Relaxed structures from a DFT study of HCHO adsorbed on Ir(111) precovered with 3.9 CH per nm²

They can include metastable forms and reference structures, such as a clean host or a free molecule. Learned potentials proposed many of the starting structures, and made any amorphous part.

A slab (C5H6Ir96O), relaxed in rev-vdW-DF2 with the first 64 atoms held:
108
Lattice="10.9144 0 0 -5.4572 9.4522 0 0 0 27.5" pbc="T T F"
Ir 1.364 0.788 6
Ir 4.093 0.788 6
Ir 6.822 0.788 6
Ir 9.55 0.788 6
Ir 0 3.151 6
Ir 2.729 3.151 6
Ir 5.457 3.151 6
Ir 8.186 3.151 6
Ir -1.364 5.514 6
Ir 1.364 5.514 6
Ir 4.093 5.514 6
Ir 6.822 5.514 6
Ir -2.729 7.877 6
Ir 0 7.877 6
Ir 2.729 7.877 6
Ir 5.457 7.877 6
Ir 0 0 8.228
Ir 2.729 0 8.228
Ir 5.457 0 8.228
Ir 8.186 0 8.228
Ir -1.364 2.363 8.228
Ir 1.364 2.363 8.228
Ir 4.093 2.363 8.228
Ir 6.822 2.363 8.228
Ir -2.729 4.726 8.228
Ir 0 4.726 8.228
Ir 2.729 4.726 8.228
Ir 5.457 4.726 8.228
Ir -4.093 7.089 8.228
Ir -1.364 7.089 8.228
Ir 1.364 7.089 8.228
Ir 4.093 7.089 8.228
Ir 0 1.575 10.456
Ir 2.729 1.575 10.456
Ir 5.457 1.575 10.456
Ir 8.186 1.575 10.456
Ir -1.364 3.938 10.456
Ir 1.364 3.938 10.456
Ir 4.093 3.938 10.456
Ir 6.822 3.938 10.456
Ir -2.729 6.301 10.456
Ir 0 6.301 10.456
Ir 2.729 6.301 10.456
Ir 5.457 6.301 10.456
Ir -4.093 8.665 10.456
Ir -1.364 8.665 10.456
Ir 1.364 8.665 10.456
Ir 4.093 8.665 10.456
Ir 1.364 0.788 12.684
Ir 4.093 0.788 12.684
Ir 6.822 0.788 12.684
Ir 9.55 0.788 12.684
Ir 0 3.151 12.684
Ir 2.729 3.151 12.684
Ir 5.457 3.151 12.684
Ir 8.186 3.151 12.684
Ir -1.364 5.514 12.684
Ir 1.364 5.514 12.684
Ir 4.093 5.514 12.684
Ir 6.822 5.514 12.684
Ir -2.729 7.877 12.684
Ir 0 7.877 12.684
Ir 2.729 7.877 12.684
Ir 5.457 7.877 12.684
Ir 8.193 0.013 14.911
Ir -1.365 2.363 14.876
Ir 1.367 2.358 14.919
Ir 4.099 2.358 14.903
Ir 6.826 2.371 14.89
Ir -2.712 4.708 14.905
Ir 0.027 4.705 14.94
Ir 2.74 4.729 14.879
Ir 5.438 4.709 14.937
Ir -4.086 7.096 14.896
Ir -1.365 7.083 14.882
Ir 1.357 7.11 14.888
Ir 4.096 7.096 14.881
Ir -2.726 9.44 14.878
Ir 0.016 9.444 14.894
Ir 5.459 9.443 14.881
Ir 1.422 3.997 17.124
Ir 4.062 3.954 17.103
Ir 2.704 6.33 17.136
Ir -4.083 8.71 17.059
Ir 1.376 8.681 17.052
Ir 4.116 8.684 17.147
Ir 0.034 1.536 17.158
Ir 2.741 1.543 17.161
Ir 5.445 1.553 17.155
Ir -1.324 3.956 17.152
Ir 6.813 4.003 17.167
Ir -2.749 6.284 17.161
Ir 0.049 6.287 17.163
Ir 5.521 6.291 17.171
Ir -1.36 8.724 17.162
Ir 8.197 1.557 17.256
C -1.257 2.399 18.414
C 6.743 2.416 18.409
C -1.349 7.105 18.361
C 4.107 7.084 18.37
O 2.756 3.712 18.853
C 2.752 2.318 19.113
H -1.23 2.449 19.512
H 6.718 2.458 19.507
H -1.342 7.103 19.46
H 4.084 7.076 19.469
H 1.838 2.035 19.656
H 3.667 2.033 19.655

A slab (C5H6Ir96O), relaxed in rev-vdW-DF2 with the first 64 atoms held:
108
Lattice="10.9144 0 0 -5.4572 9.4522 0 0 0 27.5" pbc="T T F"
Ir 1.364 0.788 6
Ir 4.093 0.788 6
Ir 6.822 0.788 6
Ir 9.55 0.788 6
Ir 0 3.151 6
Ir 2.729 3.151 6
Ir 5.457 3.151 6
Ir 8.186 3.151 6
Ir -1.364 5.514 6
Ir 1.364 5.514 6
Ir 4.093 5.514 6
Ir 6.822 5.514 6
Ir -2.729 7.877 6
Ir 0 7.877 6
Ir 2.729 7.877 6
Ir 5.457 7.877 6
Ir 0 0 8.228
Ir 2.729 0 8.228
Ir 5.457 0 8.228
Ir 8.186 0 8.228
Ir -1.364 2.363 8.228
Ir 1.364 2.363 8.228
Ir 4.093 2.363 8.228
Ir 6.822 2.363 8.228
Ir -2.729 4.726 8.228
Ir 0 4.726 8.228
Ir 2.729 4.726 8.228
Ir 5.457 4.726 8.228
Ir -4.093 7.089 8.228
Ir -1.364 7.089 8.228
Ir 1.364 7.089 8.228
Ir 4.093 7.089 8.228
Ir 0 1.575 10.456
Ir 2.729 1.575 10.456
Ir 5.457 1.575 10.456
Ir 8.186 1.575 10.456
Ir -1.364 3.938 10.456
Ir 1.364 3.938 10.456
Ir 4.093 3.938 10.456
Ir 6.822 3.938 10.456
Ir -2.729 6.301 10.456
Ir 0 6.301 10.456
Ir 2.729 6.301 10.456
Ir 5.457 6.301 10.456
Ir -4.093 8.665 10.456
Ir -1.364 8.665 10.456
Ir 1.364 8.665 10.456
Ir 4.093 8.665 10.456
Ir 1.364 0.788 12.684
Ir 4.093 0.788 12.684
Ir 6.822 0.788 12.684
Ir 9.55 0.788 12.684
Ir 0 3.151 12.684
Ir 2.729 3.151 12.684
Ir 5.457 3.151 12.684
Ir 8.186 3.151 12.684
Ir -1.364 5.514 12.684
Ir 1.364 5.514 12.684
Ir 4.093 5.514 12.684
Ir 6.822 5.514 12.684
Ir -2.729 7.877 12.684
Ir 0 7.877 12.684
Ir 2.729 7.877 12.684
Ir 5.457 7.877 12.684
Ir 2.733 0.003 14.93
Ir 5.463 0.027 14.908
Ir 8.192 0 14.884
Ir 6.802 2.347 14.93
Ir -1.343 2.353 14.911
Ir 1.37 2.363 14.887
Ir 4.095 2.372 14.91
Ir -2.732 4.73 14.892
Ir -0.002 4.718 14.879
Ir 2.725 4.74 14.878
Ir 5.468 4.726 14.893
Ir -4.086 7.083 14.879
Ir -1.367 7.083 14.879
Ir 1.383 7.075 14.9
Ir 4.107 7.088 14.909
Ir 5.453 9.445 14.884
Ir 0.067 1.54 17.066
Ir 4.071 3.949 17.129
Ir -2.688 6.298 17.147
Ir 2.746 6.289 17.05
Ir -1.306 8.612 17.05
Ir 5.427 1.532 17.154
Ir 2.747 1.563 17.209
Ir 8.212 1.614 17.16
Ir -1.384 3.904 17.163
Ir 1.431 3.891 17.16
Ir 6.881 3.886 17.155
Ir 0.008 6.326 17.161
Ir 1.342 8.62 17.153
Ir -4.093 8.69 17.174
Ir 4.121 8.656 17.152
Ir 5.447 6.311 17.257
C 5.474 4.607 18.397
C 0.038 4.699 18.36
C -3.994 7.126 18.42
C 2.724 9.448 18.366
O 4.941 1.478 19.096
C 3.558 1.519 19.19
H 5.497 4.528 19.493
H 0.042 4.705 19.459
H -3.935 7.114 19.517
H 2.704 9.444 19.464
H 3.163 0.619 19.695
H 3.208 2.445 19.681

A slab (C5H6Ir96O), relaxed in rev-vdW-DF2 with the first 64 atoms held:
108
Lattice="10.9144 0 0 -5.4572 9.4522 0 0 0 27.5" pbc="T T F"
Ir 1.364 0.788 6
Ir 4.093 0.788 6
Ir 6.822 0.788 6
Ir 9.55 0.788 6
Ir 0 3.151 6
Ir 2.729 3.151 6
Ir 5.457 3.151 6
Ir 8.186 3.151 6
Ir -1.364 5.514 6
Ir 1.364 5.514 6
Ir 4.093 5.514 6
Ir 6.822 5.514 6
Ir -2.729 7.877 6
Ir 0 7.877 6
Ir 2.729 7.877 6
Ir 5.457 7.877 6
Ir 0 0 8.228
Ir 2.729 0 8.228
Ir 5.457 0 8.228
Ir 8.186 0 8.228
Ir -1.364 2.363 8.228
Ir 1.364 2.363 8.228
Ir 4.093 2.363 8.228
Ir 6.822 2.363 8.228
Ir -2.729 4.726 8.228
Ir 0 4.726 8.228
Ir 2.729 4.726 8.228
Ir 5.457 4.726 8.228
Ir -4.093 7.089 8.228
Ir -1.364 7.089 8.228
Ir 1.364 7.089 8.228
Ir 4.093 7.089 8.228
Ir 0 1.575 10.456
Ir 2.729 1.575 10.456
Ir 5.457 1.575 10.456
Ir 8.186 1.575 10.456
Ir -1.364 3.938 10.456
Ir 1.364 3.938 10.456
Ir 4.093 3.938 10.456
Ir 6.822 3.938 10.456
Ir -2.729 6.301 10.456
Ir 0 6.301 10.456
Ir 2.729 6.301 10.456
Ir 5.457 6.301 10.456
Ir -4.093 8.665 10.456
Ir -1.364 8.665 10.456
Ir 1.364 8.665 10.456
Ir 4.093 8.665 10.456
Ir 1.364 0.788 12.684
Ir 4.093 0.788 12.684
Ir 6.822 0.788 12.684
Ir 9.55 0.788 12.684
Ir 0 3.151 12.684
Ir 2.729 3.151 12.684
Ir 5.457 3.151 12.684
Ir 8.186 3.151 12.684
Ir -1.364 5.514 12.684
Ir 1.364 5.514 12.684
Ir 4.093 5.514 12.684
Ir 6.822 5.514 12.684
Ir -2.729 7.877 12.684
Ir 0 7.877 12.684
Ir 2.729 7.877 12.684
Ir 5.457 7.877 12.684
Ir 4.085 2.344 14.92
Ir -1.365 2.364 14.885
Ir 1.365 2.353 14.894
Ir 6.833 2.355 14.889
Ir 0.038 4.701 14.945
Ir 2.733 4.731 14.883
Ir 5.45 4.709 14.93
Ir 8.177 4.721 14.901
Ir -4.085 7.089 14.882
Ir -1.352 7.095 14.897
Ir 1.357 7.093 14.884
Ir 4.1 7.108 14.88
Ir -2.717 9.441 14.891
Ir -0.003 9.445 14.872
Ir 2.729 9.447 14.915
Ir 5.452 9.443 14.894
Ir 2.692 1.555 17.141
Ir 8.181 1.576 17.149
Ir 1.428 3.944 17.11
Ir 6.795 3.913 17.069
Ir 4.1 3.983 17.133
Ir 2.774 6.319 17.14
Ir -1.378 8.674 17.141
Ir 4.101 8.662 17.053
Ir 0.03 1.547 17.16
Ir 5.48 1.616 17.153
Ir -1.361 3.989 17.168
Ir -2.681 6.284 17.167
Ir -0.03 6.258 17.162
Ir 5.429 6.283 17.159
Ir -4.082 8.711 17.165
Ir 1.395 8.683 17.25
C 5.394 0.062 18.406
C -1.343 2.371 18.373
C 1.378 6.992 18.402
C -4.088 7.088 18.367
O 2.723 3.7 18.85
C 2.711 2.305 19.103
H 5.333 0.057 19.504
H -1.351 2.362 19.472
H 1.373 6.934 19.499
H 6.821 7.086 19.465
H 3.627 2.009 19.636
H 1.798 2.032 19.654

A slab (C5H6Ir96O), relaxed in rev-vdW-DF2 with the first 64 atoms held:
108
Lattice="10.9144 0 0 -5.4572 9.4522 0 0 0 27.5" pbc="T T F"
Ir 1.364 0.788 6
Ir 4.093 0.788 6
Ir 6.822 0.788 6
Ir 9.55 0.788 6
Ir 0 3.151 6
Ir 2.729 3.151 6
Ir 5.457 3.151 6
Ir 8.186 3.151 6
Ir -1.364 5.514 6
Ir 1.364 5.514 6
Ir 4.093 5.514 6
Ir 6.822 5.514 6
Ir -2.729 7.877 6
Ir 0 7.877 6
Ir 2.729 7.877 6
Ir 5.457 7.877 6
Ir 0 0 8.228
Ir 2.729 0 8.228
Ir 5.457 0 8.228
Ir 8.186 0 8.228
Ir -1.364 2.363 8.228
Ir 1.364 2.363 8.228
Ir 4.093 2.363 8.228
Ir 6.822 2.363 8.228
Ir -2.729 4.726 8.228
Ir 0 4.726 8.228
Ir 2.729 4.726 8.228
Ir 5.457 4.726 8.228
Ir -4.093 7.089 8.228
Ir -1.364 7.089 8.228
Ir 1.364 7.089 8.228
Ir 4.093 7.089 8.228
Ir 0 1.575 10.456
Ir 2.729 1.575 10.456
Ir 5.457 1.575 10.456
Ir 8.186 1.575 10.456
Ir -1.364 3.938 10.456
Ir 1.364 3.938 10.456
Ir 4.093 3.938 10.456
Ir 6.822 3.938 10.456
Ir -2.729 6.301 10.456
Ir 0 6.301 10.456
Ir 2.729 6.301 10.456
Ir 5.457 6.301 10.456
Ir -4.093 8.665 10.456
Ir -1.364 8.665 10.456
Ir 1.364 8.665 10.456
Ir 4.093 8.665 10.456
Ir 1.364 0.788 12.684
Ir 4.093 0.788 12.684
Ir 6.822 0.788 12.684
Ir 9.55 0.788 12.684
Ir 0 3.151 12.684
Ir 2.729 3.151 12.684
Ir 5.457 3.151 12.684
Ir 8.186 3.151 12.684
Ir -1.364 5.514 12.684
Ir 1.364 5.514 12.684
Ir 4.093 5.514 12.684
Ir 6.822 5.514 12.684
Ir -2.729 7.877 12.684
Ir 0 7.877 12.684
Ir 2.729 7.877 12.684
Ir 5.457 7.877 12.684
Ir 5.454 -0.001 14.882
Ir -1.363 2.362 14.874
Ir 1.363 2.358 14.88
Ir 4.111 2.356 14.918
Ir 6.827 2.375 14.891
Ir 0.013 4.717 14.923
Ir 2.73 4.732 14.871
Ir 5.455 4.734 14.883
Ir 8.179 4.729 14.88
Ir -1.368 7.093 14.888
Ir 1.368 7.09 14.87
Ir 4.098 7.083 14.915
Ir 6.818 7.071 14.939
Ir -2.733 9.448 14.867
Ir 2.761 9.432 14.949
Ir 5.445 9.446 14.917
Ir 5.511 1.547 17.068
Ir 0.024 1.588 17.129
Ir 1.423 3.909 17.067
Ir 6.837 3.939 17.14
Ir -2.675 6.27 17.076
Ir 2.709 6.272 17.12
Ir 4.154 8.644 17.149
Ir -4.074 8.671 17.12
Ir -1.341 8.658 17.149
Ir 2.733 1.628 17.179
Ir 8.143 1.569 17.162
Ir 4.061 3.924 17.157
Ir -1.367 3.983 17.175
Ir -0.044 6.283 17.174
Ir 1.351 8.708 17.155
Ir 5.463 6.34 17.355
C 2.75 0.007 18.379
C -1.356 2.348 18.367
C 5.471 4.589 18.424
C 1.376 7.096 18.364
O 4.31 8.359 19.12
C 4.996 7.176 19.293
H 9.574 2.314 19.465
H 5.473 4.484 19.517
H 1.411 7.108 19.463
H -2.705 9.448 19.477
H 4.377 6.435 19.829
H 5.97 7.333 19.793

A slab (C5H6Ir96O), relaxed in rev-vdW-DF2 with the first 64 atoms held:
108
Lattice="10.9144 0 0 -5.4572 9.4522 0 0 0 27.5" pbc="T T F"
Ir 1.364 0.788 6
Ir 4.093 0.788 6
Ir 6.822 0.788 6
Ir 9.55 0.788 6
Ir 0 3.151 6
Ir 2.729 3.151 6
Ir 5.457 3.151 6
Ir 8.186 3.151 6
Ir -1.364 5.514 6
Ir 1.364 5.514 6
Ir 4.093 5.514 6
Ir 6.822 5.514 6
Ir -2.729 7.877 6
Ir 0 7.877 6
Ir 2.729 7.877 6
Ir 5.457 7.877 6
Ir 0 0 8.228
Ir 2.729 0 8.228
Ir 5.457 0 8.228
Ir 8.186 0 8.228
Ir -1.364 2.363 8.228
Ir 1.364 2.363 8.228
Ir 4.093 2.363 8.228
Ir 6.822 2.363 8.228
Ir -2.729 4.726 8.228
Ir 0 4.726 8.228
Ir 2.729 4.726 8.228
Ir 5.457 4.726 8.228
Ir -4.093 7.089 8.228
Ir -1.364 7.089 8.228
Ir 1.364 7.089 8.228
Ir 4.093 7.089 8.228
Ir 0 1.575 10.456
Ir 2.729 1.575 10.456
Ir 5.457 1.575 10.456
Ir 8.186 1.575 10.456
Ir -1.364 3.938 10.456
Ir 1.364 3.938 10.456
Ir 4.093 3.938 10.456
Ir 6.822 3.938 10.456
Ir -2.729 6.301 10.456
Ir 0 6.301 10.456
Ir 2.729 6.301 10.456
Ir 5.457 6.301 10.456
Ir -4.093 8.665 10.456
Ir -1.364 8.665 10.456
Ir 1.364 8.665 10.456
Ir 4.093 8.665 10.456
Ir 1.364 0.788 12.684
Ir 4.093 0.788 12.684
Ir 6.822 0.788 12.684
Ir 9.55 0.788 12.684
Ir 0 3.151 12.684
Ir 2.729 3.151 12.684
Ir 5.457 3.151 12.684
Ir 8.186 3.151 12.684
Ir -1.364 5.514 12.684
Ir 1.364 5.514 12.684
Ir 4.093 5.514 12.684
Ir 6.822 5.514 12.684
Ir -2.729 7.877 12.684
Ir 0 7.877 12.684
Ir 2.729 7.877 12.684
Ir 5.457 7.877 12.684
Ir -1.362 2.368 14.881
Ir 1.369 2.359 14.893
Ir 4.093 2.368 14.919
Ir 6.821 2.372 14.886
Ir 2.73 4.74 14.884
Ir 5.449 4.716 14.917
Ir 8.179 4.723 14.898
Ir -4.087 7.081 14.891
Ir -1.364 7.09 14.893
Ir 1.364 7.09 14.877
Ir 4.108 7.09 14.901
Ir -2.728 9.441 14.889
Ir -0.001 9.448 14.877
Ir 2.747 9.448 14.911
Ir 5.452 9.445 14.885
Ir 0.035 4.703 14.952
Ir 5.499 1.521 17.073
Ir 0.034 1.55 17.149
Ir 1.418 3.939 17.107
Ir 6.833 3.907 17.144
Ir 2.741 6.337 17.12
Ir -1.351 8.701 17.057
Ir 4.117 8.665 17.054
Ir 2.74 1.543 17.153
Ir 8.152 1.562 17.17
Ir 4.067 3.95 17.221
Ir -1.361 3.986 17.167
Ir -2.656 6.301 17.169
Ir -0.034 6.287 17.166
Ir 5.449 6.332 17.246
Ir -4.076 8.725 17.162
Ir 1.37 8.719 17.172
C -1.341 2.358 18.368
C 5.522 4.674 18.424
C 1.366 7.099 18.372
C -3.993 7.16 18.404
O 2.644 3.676 18.886
C 2.681 2.275 19.117
H -1.343 2.352 19.466
H 5.52 4.635 19.522
H 1.393 7.085 19.471
H -3.947 7.159 19.501
H 1.769 1.958 19.644
H 3.597 2.009 19.67
